Relaxed point defects in Sm4PtPdCd2O12 (P-1)

Each is one defect in a periodic cell, named by the atoms that it adds and removes. Nearby atoms may have rearranged, and its site needn't be the most stable one. Unless it was free, the lattice is the bulk crystal's, which may come from another functional.

Cd in place of one O atom (Cd9O47Pd4Pt4Sm16, charge +1, atomic moments summing to 0.9 μB), loosely relaxed in r2SCAN:
80
Lattice="10.978 0 0.0015 5.4699 -5.9106 -7.9336 5.4616 5.9355 -7.9336" pbc="T T T"
Pt 10.986 0.044 -15.822
O 9.999 -0.466 -14.127
Sm 18.914 0.484 -13.952
O 15.932 -0.171 -13.944
Sm 13.681 0.424 -13.789
O 18.289 -1.304 -12.633
O 17.553 1.87 -12.432
O 12.649 -1.052 -12.34
Cd 10.749 0.182 -12.111
O 11.945 2.059 -12.059
O 15.459 -1.997 -11.77
Cd 16.552 -0.104 -11.75
O 14.595 1.203 -11.491
O 9.841 -1.879 -11.439
O 9.094 1.421 -11.143
O 7.423 -2.489 -10.151
Sm 16.256 -3.388 -10.136
O 13.111 -2.725 -10.067
O 7.309 3.531 -10.139
Sm 13.525 -0.427 -10.042
Sm 16.149 2.422 -10.028
O 13.186 3.301 -9.995
Sm 10.925 -3.304 -9.897
Sm 8.503 -0.439 -9.878
O 11.317 0.235 -9.901
Sm 10.994 2.547 -9.89
O 17.304 0.437 -9.762
O 15.587 4.406 -8.883
O 15.462 -1.602 -8.822
O 14.744 1.095 -8.559
O 14.927 -4.766 -8.525
O 9.991 -1.817 -8.293
O 10.066 4.172 -8.342
O 9.312 -4.849 -8.152
Cd 7.99 -3.085 -8.073
O 9.049 0.869 -8.089
Cd 8.101 2.909 -8.072
Pt 16.365 -0.007 -8.028
Pt 11.009 -5.884 -7.925
Cd 13.871 -2.868 -7.877
Pt 10.867 -0.024 -7.812
Cd 13.935 3.103 -7.846
O 12.657 -0.971 -7.74
O 12.72 4.941 -7.662
O 11.955 -4.145 -7.511
O 6.924 -1.208 -7.46
O 11.846 1.786 -7.529
O 6.215 1.767 -7.35
O 7.112 4.795 -7.304
O 6.419 -4.35 -6.982
O 4.647 -0.441 -6.183
Sm 13.515 0.434 -6.132
Sm 7.662 0.461 -6.109
Sm 10.961 -2.644 -6.03
Sm 11.088 3.501 -6.027
O 8.735 -3.212 -5.883
O 8.959 2.462 -5.903
O 14.502 -3.38 -5.763
Sm 5.66 -2.557 -5.79
O 14.538 2.513 -5.8
Sm 5.688 3.467 -5.779
Cd 10.432 0.552 -5.316
O 12.696 -1.321 -4.797
O 12.101 1.832 -4.534
O 7.286 -1.177 -4.427
O 6.562 1.836 -4.401
Cd 5.291 0.062 -4.076
Pd 8.227 -2.937 -3.982
Pd 13.674 -2.925 -3.982
Pd 8.275 2.885 -4.046
Pd 13.73 2.955 -4.002
O 10.011 -2.075 -3.869
O 9.478 0.947 -3.451
O 4.332 -1.859 -3.429
O 3.685 1.356 -3.221
Cd 11.408 -0.66 -3.097
Sm 8.223 -0.342 -2.031
O 6.007 0.308 -1.923
Sm 3.179 -0.4 -1.812
O 1.111 0.627 -1.565

Cd in place of one O atom (Cd9O47Pd4Pt4Sm16, charge +3, atomic moments summing to 0.9 μB), loosely relaxed in r2SCAN:
80
Lattice="10.978 0 0.0015 5.4699 -5.9106 -7.9336 5.4616 5.9355 -7.9336" pbc="T T T"
Pt 21.859 0.04 -15.809
O 10.207 -0.392 -13.963
O 15.871 -0.364 -13.988
Sm 13.752 0.317 -14.02
Sm 18.953 0.415 -13.915
O 12.713 -1.472 -12.863
Cd 10.904 1.372 -12.886
O 18.243 -1.198 -12.284
O 17.573 1.94 -12.238
Pd 13.521 2.895 -11.998
Cd 16.302 0.104 -11.866
Pd 8.156 -2.966 -11.833
O 14.109 0.976 -11.628
O 9.878 -2.058 -11.539
O 9.307 1.256 -11.411
O 15.233 -1.804 -11.311
Cd 11.487 -0.738 -11.286
O 12.768 -2.449 -10.179
O 12.784 3.344 -10.169
Sm 16.347 -3.317 -9.97
O 7.883 3.258 -10.003
O 7.603 -2.663 -9.922
Sm 8.346 -0.41 -9.943
O 17.2 0.424 -9.878
Sm 16.625 2.741 -9.919
Sm 10.656 -3.465 -9.846
Sm 10.656 2.611 -9.838
Sm 13.995 -0.37 -9.717
O 11.805 0.543 -9.664
O 15.003 1.368 -8.685
O 10.046 -1.622 -8.595
O 10.006 4.34 -8.551
O 15.499 4.263 -8.511
O 9.31 -4.832 -8.356
O 15.597 -1.641 -8.414
O 9.331 1.074 -8.35
O 14.651 -4.931 -8.208
Cd 13.603 -2.991 -8.054
Cd 13.599 2.9 -8.104
Pt 16.504 0.214 -8.038
Pt 11.004 -5.894 -7.93
Pt 11.012 0.019 -7.886
Cd 8.224 -2.881 -7.803
Cd 8.338 3.089 -7.709
O 7.181 4.982 -7.717
O 7.159 -0.907 -7.61
O 6.426 1.938 -7.595
O 12.751 -0.986 -7.468
O 12.612 4.825 -7.494
O 11.87 -4.173 -7.29
O 11.938 1.663 -7.208
O 6.325 -4.213 -7.046
Sm 5.489 -2.03 -6.209
O 4.746 0.105 -6.145
O 10.299 -0.397 -6.043
Sm 8.168 0.462 -6.041
Sm 5.373 3.241 -5.968
O 14.492 -3.334 -5.875
O 8.948 -3.386 -5.825
Sm 11.087 -2.561 -5.8
Sm 13.49 0.461 -5.77
O 14.116 2.717 -5.836
Sm 11.288 3.393 -5.841
O 9.151 2.56 -5.72
O 7.283 -1.264 -4.725
O 6.694 1.811 -4.636
O 12.787 -1.275 -4.363
O 11.967 1.939 -4.195
Pd 2.863 -2.971 -4.001
Pd 8.217 2.946 -4.001
Cd 5.581 -0.001 -3.899
Cd 10.844 0.016 -3.927
O 4.637 -2.065 -3.831
O 9.872 -1.973 -3.526
O 3.635 1.187 -3.462
O 9.142 1.336 -3.215
Sm 8.384 -0.476 -1.943
Sm 2.762 -0.377 -1.929
O 6.259 0.403 -1.834
O 11.578 0.372 -1.815

Cd in place of one O atom (Cd9O47Pd4Pt4Sm16, charge -3, atomic moments summing to 0.9 μB), loosely relaxed in r2SCAN:
80
Lattice="10.978 0 0.0015 5.4699 -5.9106 -7.9336 5.4616 5.9355 -7.9336" pbc="T T T"
O 10.08 -0.336 -14.06
O 15.634 -0.48 -14.028
Sm 13.551 0.334 -14.027
Sm 18.966 0.368 -13.677
O 12.762 -1.124 -12.365
O 18.161 -1.219 -12.188
O 17.537 1.888 -12.202
Cd 11.025 0.242 -12.034
Pd 8.202 -2.925 -11.858
Pd 13.677 -2.905 -11.892
Cd 16.262 0.067 -11.911
Pd 8.277 2.93 -11.929
O 9.906 -1.875 -11.588
Cd 12.926 2.1 -11.55
O 15.354 -1.916 -11.392
O 9.13 1.012 -11.314
O 14.744 1.178 -10.879
Sm 10.791 -3.371 -10.059
Sm 16.328 -3.446 -9.952
O 7.597 -2.741 -9.952
O 12.95 -2.633 -10.03
Sm 16.403 2.585 -9.966
O 7.676 3.275 -10.014
Sm 8.278 -0.495 -9.873
O 12.571 3.427 -9.872
O 17.15 0.338 -9.758
Sm 10.501 2.5 -9.813
Sm 13.812 -0.503 -9.713
O 11.714 0.448 -9.677
O 9.865 4.369 -8.659
O 14.832 -4.874 -8.636
O 9.374 -4.847 -8.648
O 10.05 -1.707 -8.627
O 15.401 4.18 -8.563
O 15.556 -1.798 -8.359
O 9.229 1.043 -8.313
O 14.593 0.981 -8.111
Cd 13.628 -3.158 -8.007
Cd 13.544 2.972 -8.002
Pt 16.352 5.882 -7.957
Cd 8.301 -2.999 -7.855
Pt 10.92 -0.035 -7.88
Pt 16.401 0.033 -7.913
Cd 8.179 3.058 -7.873
Pt 10.94 5.911 -7.919
O 7.117 -0.981 -7.545
O 12.595 -1.123 -7.421
O 6.283 1.802 -7.401
O 6.37 -4.284 -7.328
O 6.917 4.741 -7.336
O 11.975 -4.361 -7.159
O 12.452 4.78 -7.179
O 11.772 1.656 -7.148
Sm 5.482 -2.493 -6.051
O 10.102 -0.487 -6.082
O 9.474 -3.816 -6.031
O 4.789 -0.3 -6.025
Sm 13.612 0.504 -5.953
Sm 8.009 0.591 -6.005
O 14.376 -3.379 -5.908
Sm 5.466 3.421 -5.857
Sm 11.311 -2.555 -5.814
O 8.922 2.711 -5.83
O 14.231 2.769 -5.844
Sm 11.118 3.361 -5.741
Pd 8.434 -2.278 -5.297
O 12.893 -1.021 -4.439
O 7.414 -0.809 -4.379
O 6.525 1.981 -4.41
O 12.039 1.94 -4.196
Cd 10.953 -0.005 -4.042
Cd 5.498 -0.053 -3.857
O 4.608 -2.094 -3.741
O 3.712 1.25 -3.597
O 10.046 -1.912 -3.508
O 9.255 1.264 -3.462
Sm 8.415 -0.574 -2.22
Sm 2.815 -0.397 -2.191
O 11.715 0.269 -1.823
O 6.303 0.415 -1.781

Cd in place of one Sm atom (Cd9O48Pd4Pt4Sm15, charge -1), loosely relaxed in r2SCAN:
80
Lattice="10.978 0 0.0015 5.4699 -5.9106 -7.9336 5.4616 5.9355 -7.9336" pbc="T T T"
O 10.188 -0.271 -14.02
O 15.774 -0.334 -14.041
Cd 13.668 0.288 -13.872
Sm 19.003 0.449 -13.825
O 12.755 -1.243 -12.451
O 18.234 -1.214 -12.356
O 17.52 1.92 -12.32
O 11.901 2.064 -12.181
Cd 10.996 0.064 -11.955
Cd 16.338 0.057 -11.913
Pd 13.664 2.958 -11.87
O 9.862 -1.862 -11.495
O 15.358 -1.901 -11.466
O 9.113 1.26 -11.344
O 14.608 1.32 -11.168
O 13.003 -2.62 -10.052
Sm 10.824 -3.354 -10.007
O 7.552 -2.683 -10.028
Sm 10.791 2.544 -9.978
O 7.509 3.329 -10.037
O 12.949 3.382 -10.039
Sm 16.336 -3.376 -9.914
Sm 8.324 -0.463 -9.896
Sm 13.805 -0.429 -9.872
Sm 16.346 2.549 -9.909
O 11.652 0.346 -9.78
O 17.135 0.34 -9.806
O 9.446 -4.783 -8.594
O 10.031 4.275 -8.595
O 10.014 -1.733 -8.507
O 15.485 -1.679 -8.518
O 15.553 4.185 -8.463
O 14.734 -4.875 -8.419
O 9.255 1.068 -8.376
O 14.722 1.021 -8.28
Cd 13.668 2.974 -7.965
Pt 16.424 -5.883 -7.946
Cd 8.218 -3.076 -7.864
Cd 13.69 -2.965 -7.92
Pt 10.927 -0.006 -7.925
Pt 16.444 0.01 -7.936
Cd 8.243 3.055 -7.915
O 6.197 -4.044 -7.557
O 7.166 -1.047 -7.562
O 12.588 -1.063 -7.45
O 7.121 4.96 -7.452
O 6.382 1.765 -7.402
O 12.581 4.828 -7.366
O 11.915 -4.215 -7.287
O 11.853 1.711 -7.33
O 10.188 -0.378 -6.079
O 4.797 -0.343 -6.063
Sm 13.611 0.449 -5.967
Sm 8.057 0.466 -6.03
Sm 11.041 -2.565 -5.891
Sm 5.606 -2.539 -5.928
Sm 5.589 3.447 -5.95
Sm 11.122 3.399 -5.873
O 8.883 -3.48 -5.76
O 14.422 -3.289 -5.805
O 8.943 2.642 -5.832
O 14.393 2.68 -5.843
O 7.341 -1.254 -4.586
O 12.772 -1.248 -4.536
O 6.576 1.929 -4.456
O 12.086 1.897 -4.399
Pd 13.708 -2.949 -3.961
Cd 5.547 -0.016 -3.951
Cd 10.96 0.005 -4.007
Pd 2.746 2.967 -3.972
Pd 8.231 2.971 -3.981
O 9.905 -1.958 -3.553
O 4.347 -1.855 -3.513
O 3.681 1.227 -3.523
O 9.172 1.258 -3.431
Sm 2.878 -0.396 -2.023
Sm 8.419 -0.421 -2.021
O 11.663 0.311 -1.887
O 6.297 0.379 -1.874
Pt 5.535 0.01 -0.024

Cd in place of one Pd atom (Cd9O48Pd3Pt4Sm16, charge -2), relaxed in r2SCAN:
80
Lattice="10.978 0 0.0015 5.4699 -5.9106 -7.9336 5.4616 5.9355 -7.9336" pbc="T T T"
O 10.193 -0.322 -14.021
O 15.61 -0.346 -14.04
Sm 13.473 0.481 -13.841
Sm 19.042 0.458 -13.796
O 12.754 -1.235 -12.418
O 11.882 1.829 -12.446
O 18.249 -1.207 -12.336
O 17.494 1.96 -12.296
Cd 10.916 -0.004 -11.854
Cd 16.414 0.013 -11.928
Cd 13.684 2.976 -11.9
O 15.395 -1.97 -11.505
O 9.857 -1.903 -11.503
O 9.013 1.186 -11.434
O 14.705 1.114 -11.224
Sm 10.845 -3.385 -10.017
O 7.517 -2.661 -10.04
O 13.024 -2.626 -10.033
Sm 16.311 2.543 -9.952
Sm 10.826 2.56 -9.963
O 7.513 3.286 -10.04
Sm 16.32 -3.401 -9.932
Sm 8.309 -0.442 -9.909
Sm 13.858 -0.43 -9.878
O 12.849 3.435 -9.864
O 11.722 0.382 -9.766
O 17.173 0.353 -9.78
O 9.404 -4.822 -8.639
O 10.065 -1.687 -8.61
O 9.989 4.268 -8.605
O 15.524 -1.715 -8.511
O 9.339 1.114 -8.484
O 15.538 4.181 -8.452
O 14.789 -4.867 -8.437
O 14.718 1.034 -8.28
Cd 8.266 -2.99 -7.966
Cd 13.678 -2.982 -7.93
Pt 10.953 0.009 -7.935
Pt 16.44 0.01 -7.933
Cd 8.227 3.001 -7.939
Cd 13.639 3.011 -7.904
Pt 10.948 5.933 -7.934
O 7.185 -1.015 -7.585
O 6.364 -4.16 -7.422
O 12.566 -1.095 -7.385
O 6.381 1.735 -7.359
O 7.115 4.885 -7.435
O 11.916 -4.249 -7.263
O 11.84 1.707 -7.261
O 12.5 4.84 -7.227
O 10.184 -0.362 -6.104
O 4.735 -0.335 -6.087
O 9.055 -3.417 -6.006
Sm 8.048 0.451 -5.99
Sm 13.599 0.461 -5.964
Sm 5.596 -2.524 -5.916
Sm 11.078 -2.542 -5.901
Sm 5.586 3.419 -5.937
Sm 11.062 3.404 -5.85
O 14.397 -3.267 -5.83
O 8.884 2.646 -5.836
O 14.391 2.679 -5.83
O 7.209 -1.089 -4.635
O 12.898 -1.165 -4.434
O 12.053 1.921 -4.369
O 6.515 1.99 -4.366
Pd 13.713 -2.958 -3.967
Cd 10.992 0.023 -4.016
Pd 8.219 2.966 -3.968
Pd 13.708 2.965 -3.967
Cd 5.492 0.007 -3.942
O 4.417 -1.943 -3.573
O 3.661 1.229 -3.53
O 9.156 1.258 -3.451
O 10.03 -1.815 -3.433
Sm 2.865 -0.438 -2.074
Sm 8.431 -0.461 -2.035
O 11.712 0.341 -1.85
O 6.296 0.366 -1.828
Pt 10.976 -0.004 -0.002

Cd in place of one Pt atom (Cd9O48Pd4Pt3Sm16, charge -2), relaxed in r2SCAN:
80
Lattice="10.978 0 0.0015 5.4699 -5.9106 -7.9336 5.4616 5.9355 -7.9336" pbc="T T T"
O 15.687 -0.291 -14.008
Sm 19.072 0.436 -13.876
Sm 13.506 0.462 -13.905
O 10.137 -0.386 -13.817
O 12.801 -1.193 -12.394
O 18.238 -1.228 -12.442
O 17.553 1.9 -12.387
O 12.013 1.931 -12.303
Cd 16.412 0.024 -11.919
Cd 10.928 -0.016 -11.838
O 15.353 -1.915 -11.441
O 9.801 -1.893 -11.317
O 9.104 1.279 -11.295
O 14.617 1.289 -11.288
O 7.462 -2.628 -10.053
O 12.957 -2.599 -10.064
O 7.472 3.324 -10.064
O 12.921 3.341 -10.085
Sm 10.804 2.538 -9.962
Sm 10.818 -3.398 -9.907
Sm 16.285 -3.416 -9.913
Sm 8.302 -0.441 -9.888
Sm 13.844 -0.449 -9.917
Sm 16.296 2.559 -9.947
O 17.111 0.346 -9.811
O 11.701 0.354 -9.778
O 15.402 4.063 -8.582
O 14.66 -4.762 -8.495
O 10.035 -1.701 -8.498
O 15.523 -1.711 -8.488
O 10.133 4.152 -8.451
O 9.302 -4.861 -8.43
O 9.305 1.077 -8.413
O 14.705 0.973 -8.308
Cd 13.658 2.946 -7.962
Cd 8.24 2.967 -7.951
Cd 8.251 -2.92 -7.906
Cd 13.668 -2.943 -7.918
Pt 5.466 0.013 -7.935
Pt 10.954 0.013 -7.935
O 7.205 -0.947 -7.561
O 12.605 -1.051 -7.458
O 11.777 -4.127 -7.415
O 6.385 1.737 -7.38
O 11.874 1.727 -7.372
O 7.253 4.791 -7.381
O 12.608 4.886 -7.436
O 6.507 -4.037 -7.288
O 4.798 -0.32 -6.057
O 10.208 -0.328 -6.091
Sm 8.064 0.474 -5.951
Sm 13.607 0.466 -5.981
Sm 5.624 3.441 -5.955
Sm 11.091 3.423 -5.962
Sm 5.612 -2.534 -5.922
Sm 11.104 -2.512 -5.906
O 8.988 -3.316 -5.783
O 14.437 -3.298 -5.804
O 8.952 2.625 -5.806
O 14.448 2.653 -5.815
O 7.292 -1.264 -4.58
O 12.805 -1.254 -4.574
O 12.11 1.917 -4.554
O 6.556 1.939 -4.428
Pd 8.224 -2.955 -3.968
Pd 13.712 -2.955 -3.967
Cd 10.982 0.042 -4.032
Pd 2.731 2.967 -3.968
Pd 8.219 2.968 -3.968
Cd 5.496 0.001 -3.949
O 9.895 -1.905 -3.566
O 4.355 -1.874 -3.48
O 9.107 1.218 -3.479
O 3.671 1.254 -3.423
O 11.772 0.412 -2.053
Sm 2.836 -0.411 -1.988
Sm 8.403 -0.436 -1.966
O 6.223 0.317 -1.86
Pt 5.49 0 0
Cd 10.977 0 0

Cd in place of one Pt atom (Cd9O48Pd4Pt3Sm16, charge -1, atomic moments summing to 0.9 μB), relaxed in r2SCAN:
80
Lattice="10.978 0 0.0015 5.4699 -5.9106 -7.9336 5.4616 5.9355 -7.9336" pbc="T T T"
O 15.589 -0.402 -14.078
Sm 13.435 0.486 -14.006
Sm 19.158 0.43 -13.852
O 10.32 -0.309 -13.823
O 12.783 -1.302 -12.639
O 12.057 1.885 -12.391
O 18.238 -1.178 -12.323
O 17.491 1.946 -12.193
Cd 16.283 0.1 -12.022
Cd 11.089 -0.096 -11.751
O 9.921 -1.985 -11.616
O 9.146 1.232 -11.477
O 15.307 -1.855 -11.364
O 14.625 1.379 -11.118
O 12.84 -2.489 -10.126
Sm 10.719 2.537 -10.07
O 12.818 3.446 -10.147
Sm 10.703 -3.387 -10.011
O 7.669 -2.65 -10.001
Sm 8.221 -0.371 -9.97
O 7.66 3.246 -10
Sm 16.472 -3.342 -9.904
Sm 13.944 -0.44 -9.851
O 16.979 0.31 -9.854
Sm 16.432 2.606 -9.907
O 11.815 0.458 -9.718
O 10.017 -1.594 -8.714
O 10.09 4.286 -8.661
O 9.355 -4.796 -8.5
O 9.391 1.159 -8.539
O 15.525 -1.766 -8.382
O 15.379 3.975 -8.437
O 14.559 -4.893 -8.176
Cd 13.538 -3.002 -8.058
O 14.621 0.853 -8.105
Cd 13.534 2.823 -8.101
Pt 10.955 0.012 -7.935
Pt 16.443 0.013 -7.934
Cd 8.375 -2.798 -7.767
O 7.288 -0.828 -7.764
Cd 8.371 3.027 -7.81
O 7.35 4.919 -7.693
O 6.385 1.792 -7.487
O 6.529 -3.949 -7.432
O 12.554 4.82 -7.369
O 12.519 -1.133 -7.329
O 11.82 -4.26 -7.207
O 11.892 1.62 -7.155
O 10.094 -0.432 -6.15
Sm 5.478 -2.581 -5.962
O 4.93 -0.285 -6.015
Sm 7.964 0.466 -6.018
Sm 5.437 3.367 -5.965
O 14.25 -3.221 -5.869
Sm 13.688 0.396 -5.899
O 14.239 2.676 -5.867
Sm 11.206 3.413 -5.857
Sm 11.191 -2.512 -5.799
O 9.091 -3.421 -5.722
O 9.069 2.514 -5.743
O 7.284 -1.353 -4.751
O 6.602 1.881 -4.504
O 12.763 -1.207 -4.391
O 11.988 2.01 -4.252
Cd 10.82 0.121 -4.117
Pd 8.224 -2.955 -3.968
Pd 13.713 -2.955 -3.967
Pd 8.219 2.968 -3.968
Pd 13.708 2.968 -3.967
Cd 5.626 -0.075 -3.847
O 4.418 -1.92 -3.675
O 9.852 -1.86 -3.479
O 3.671 1.203 -3.545
O 9.125 1.328 -3.23
Sm 2.751 -0.405 -2.016
O 11.59 0.334 -2.046
Sm 8.473 -0.461 -1.864
O 6.319 0.427 -1.791
Pt 5.489 0.001 0
Cd 10.978 0 -0.001

Pd in place of one O atom (Cd8O47Pd5Pt4Sm16, charge +2), loosely relaxed in r2SCAN:
80
Lattice="10.978 0 0.0015 5.4699 -5.9106 -7.9336 5.4616 5.9355 -7.9336" pbc="T T T"
O 10.071 -0.404 -14.08
O 15.758 -0.104 -13.999
Sm 18.957 0.482 -13.859
Sm 13.555 0.411 -13.711
O 18.268 -1.183 -12.417
O 17.547 1.932 -12.444
O 12.699 -1.25 -12.248
O 11.962 1.96 -12.153
Cd 10.769 0.071 -12.003
Pd 19.157 -2.928 -11.912
Pd 13.672 2.965 -11.896
Cd 16.46 0.058 -11.818
O 15.325 -1.843 -11.627
O 9.877 -1.952 -11.505
O 14.544 1.206 -11.388
O 9.093 1.35 -11.204
O 7.323 3.522 -10.165
Sm 16.293 -3.324 -10.096
O 13.15 -2.795 -10.053
O 7.492 -2.565 -10.068
Sm 10.872 2.541 -9.966
Sm 16.188 2.495 -9.955
O 13.058 3.319 -9.995
Sm 10.904 -3.324 -9.932
Sm 13.664 -0.489 -9.928
Sm 8.371 -0.438 -9.844
O 11.458 0.233 -9.849
O 17.215 0.431 -9.788
O 15.521 4.384 -8.797
O 14.933 -4.796 -8.685
O 15.515 -1.649 -8.647
O 9.456 -4.716 -8.475
O 9.963 -1.782 -8.419
O 14.707 1.068 -8.416
O 10.079 4.202 -8.443
O 9.139 1.021 -8.209
Cd 8.091 3.023 -8.079
Cd 8.083 -3.063 -7.99
Pt 16.423 0.019 -7.988
Pt 5.497 -5.889 -7.918
Pt 11.009 -5.866 -7.946
Cd 13.847 -2.979 -7.893
Pt 10.833 -0.046 -7.857
Cd 13.826 3.124 -7.888
O 12.593 -1.071 -7.631
O 7.091 -1.069 -7.536
O 11.956 -4.164 -7.416
O 6.29 1.774 -7.375
O 12.581 4.857 -7.389
O 7.038 4.835 -7.246
O 6.444 -4.321 -7.088
O 11.776 1.561 -7.087
O 4.82 -0.398 -6.119
Sm 13.696 0.353 -6.119
Sm 7.931 0.527 -6.078
Sm 11.015 -2.566 -6.027
Sm 5.7 -2.546 -5.861
O 8.816 2.788 -5.949
Sm 11.036 3.654 -5.939
O 14.539 -3.358 -5.78
O 8.806 -3.266 -5.843
O 14.379 2.583 -5.837
Sm 5.598 3.397 -5.828
Pd 10.726 0.895 -5.482
O 12.795 -1.34 -4.791
O 7.327 -1.216 -4.488
O 6.612 1.849 -4.438
O 11.884 2.122 -4.243
Pd 8.252 2.938 -4.051
Pd 13.705 -2.937 -3.995
Cd 5.445 0.018 -4.016
O 9.297 1.068 -3.852
O 9.953 -2.035 -3.751
O 4.37 -1.881 -3.473
O 3.625 1.247 -3.463
Cd 11.396 -0.517 -3.355
Sm 8.334 -0.366 -2.198
Sm 3.143 -0.377 -1.918
O 6.181 0.309 -1.9
O 11.998 0.539 -1.648

Pd in place of one O atom (Cd8O47Pd5Pt4Sm16, charge +4), loosely relaxed in r2SCAN:
80
Lattice="10.978 0 0.0015 5.4699 -5.9106 -7.9336 5.4616 5.9355 -7.9336" pbc="T T T"
Pt 10.973 0.018 -15.832
O 10.092 -0.452 -14.063
O 15.843 0.125 -14.004
Sm 18.991 0.479 -13.988
Sm 13.575 0.454 -13.752
O 18.228 -1.356 -12.71
O 17.585 1.805 -12.46
O 12.741 -1.226 -12.285
O 11.934 1.947 -12.057
Cd 10.729 0.104 -12.017
O 15.545 -2.054 -11.863
Pd 13.65 2.959 -11.87
Cd 16.568 -0.101 -11.74
O 14.586 1.183 -11.481
O 9.768 -1.859 -11.442
O 9.119 1.41 -11.104
O 7.396 -2.512 -10.157
O 7.29 3.534 -10.195
O 13.23 -2.705 -10.086
Sm 16.249 -3.36 -10.045
Sm 16.138 2.472 -10.023
Sm 10.89 2.678 -10.001
Sm 10.95 -3.284 -9.932
Sm 13.62 -0.381 -9.949
O 13.134 3.249 -9.934
Sm 8.418 -0.435 -9.82
O 11.334 0.287 -9.737
O 17.27 0.471 -9.748
O 15.463 -1.565 -8.797
O 15.555 4.357 -8.79
O 14.913 -4.797 -8.55
O 14.766 1.125 -8.502
O 9.416 -4.663 -8.363
O 10.047 4.275 -8.406
O 10.004 -1.732 -8.334
Cd 8.026 2.892 -8.154
Cd 8.008 -3.043 -8.071
Pt 11.027 -5.763 -7.999
Pt 16.397 0.01 -7.991
O 9.066 0.889 -8.041
Cd 13.887 -2.85 -7.848
O 12.664 -0.91 -7.755
Pt 10.867 0.024 -7.818
Cd 13.918 3.108 -7.795
O 12.69 4.97 -7.689
O 12.007 -4.08 -7.558
O 6.985 -1.161 -7.466
O 6.3 1.696 -7.259
O 7.133 4.809 -7.319
O 6.426 -4.333 -7.081
O 11.684 1.704 -7.018
Sm 11.015 3.872 -6.215
O 4.749 -0.461 -6.143
Sm 13.621 0.317 -6.071
Sm 10.908 -2.796 -5.993
Sm 7.8 0.405 -6.019
O 8.644 -3.189 -5.859
O 8.905 2.514 -5.949
O 14.551 -3.4 -5.767
Sm 5.708 -2.573 -5.808
O 14.509 2.477 -5.791
Sm 5.66 3.403 -5.821
Pd 10.571 1.377 -5.319
O 12.653 -1.481 -4.922
O 7.266 -1.212 -4.358
O 12.306 1.362 -4.297
O 6.607 1.906 -4.333
Cd 5.35 0.073 -4.054
Pd 8.297 2.942 -4.05
Pd 13.669 -2.964 -4.008
Pd 13.703 2.917 -4.006
O 9.928 -2.04 -3.825
O 9.37 1.189 -3.691
O 4.277 -1.818 -3.46
Cd 11.403 -0.591 -3.366
O 3.757 1.389 -3.246
Sm 8.289 -0.398 -2.058
O 6.128 0.331 -1.956
Sm 3.087 -0.334 -1.833
O 11.937 0.538 -1.646

Pd in place of one O atom (Cd8O47Pd5Pt4Sm16, charge +1, atomic moments summing to 0.9 μB), loosely relaxed in r2SCAN:
80
Lattice="10.978 0 0.0015 5.4699 -5.9106 -7.9336 5.4616 5.9355 -7.9336" pbc="T T T"
O 10.042 -0.427 -14.102
Sm 18.909 0.473 -13.95
O 15.932 -0.217 -13.949
Sm 13.703 0.424 -13.811
O 18.256 -1.322 -12.644
O 17.556 1.892 -12.441
O 12.752 -1.203 -12.336
Cd 10.776 0.15 -12.077
O 11.965 2.026 -12.093
Cd 16.568 -0.072 -11.767
O 15.411 -1.955 -11.726
O 14.604 1.214 -11.506
O 9.847 -1.841 -11.397
O 9.114 1.408 -11.117
O 7.324 3.544 -10.156
Sm 16.268 -3.36 -10.124
O 13.13 -2.711 -10.053
O 7.432 -2.476 -10.121
Sm 13.605 -0.4 -9.994
Sm 16.167 2.478 -10.039
O 13.191 3.309 -10.01
Sm 10.93 -3.28 -9.881
O 11.404 0.247 -9.921
Sm 11.01 2.555 -9.899
Sm 8.497 -0.416 -9.824
O 17.296 0.454 -9.759
O 15.571 4.412 -8.855
O 15.48 -1.603 -8.782
O 14.947 -4.745 -8.585
O 14.778 1.136 -8.568
O 10.086 4.168 -8.353
O 10.02 -1.783 -8.261
O 9.274 -4.894 -8.106
Cd 8.021 -3.059 -8.054
Cd 8.088 2.917 -8.092
Pt 16.372 0.015 -8.009
O 9.093 0.909 -8.046
Pt 5.52 -5.881 -7.905
Pt 11.014 -5.882 -7.925
Cd 13.879 -2.869 -7.851
Pt 10.918 0.02 -7.8
Cd 13.912 3.116 -7.847
O 12.7 -0.944 -7.74
O 12.774 5.011 -7.735
O 11.932 -4.12 -7.503
O 11.873 1.822 -7.537
O 6.945 -1.173 -7.435
O 6.236 1.765 -7.338
O 7.091 4.809 -7.309
O 6.435 -4.327 -7.029
O 4.628 -0.421 -6.175
Sm 7.727 0.465 -6.052
Sm 13.465 0.467 -6.098
Sm 10.972 -2.571 -6.031
Sm 11.032 3.43 -5.998
O 8.761 -3.214 -5.886
O 8.839 2.609 -5.9
O 14.528 -3.413 -5.757
Sm 5.668 -2.541 -5.8
O 14.517 2.533 -5.788
Sm 5.669 3.449 -5.82
Pd 10.301 0.529 -5.36
O 12.774 -1.358 -4.826
O 12.084 1.845 -4.487
O 7.268 -1.177 -4.412
O 6.555 1.889 -4.364
Cd 5.281 0.084 -4.081
Pd 8.229 -2.935 -3.993
Pd 13.703 -2.941 -3.98
Pd 8.246 2.94 -4.021
Pd 2.744 2.967 -3.98
O 9.989 -2.011 -3.855
O 9.259 1.22 -3.567
O 4.354 -1.865 -3.43
Cd 11.456 -0.551 -3.281
O 3.692 1.372 -3.192
Sm 8.239 -0.328 -2.059
O 6.027 0.332 -1.923
Sm 3.171 -0.409 -1.806
O 12.036 0.587 -1.618
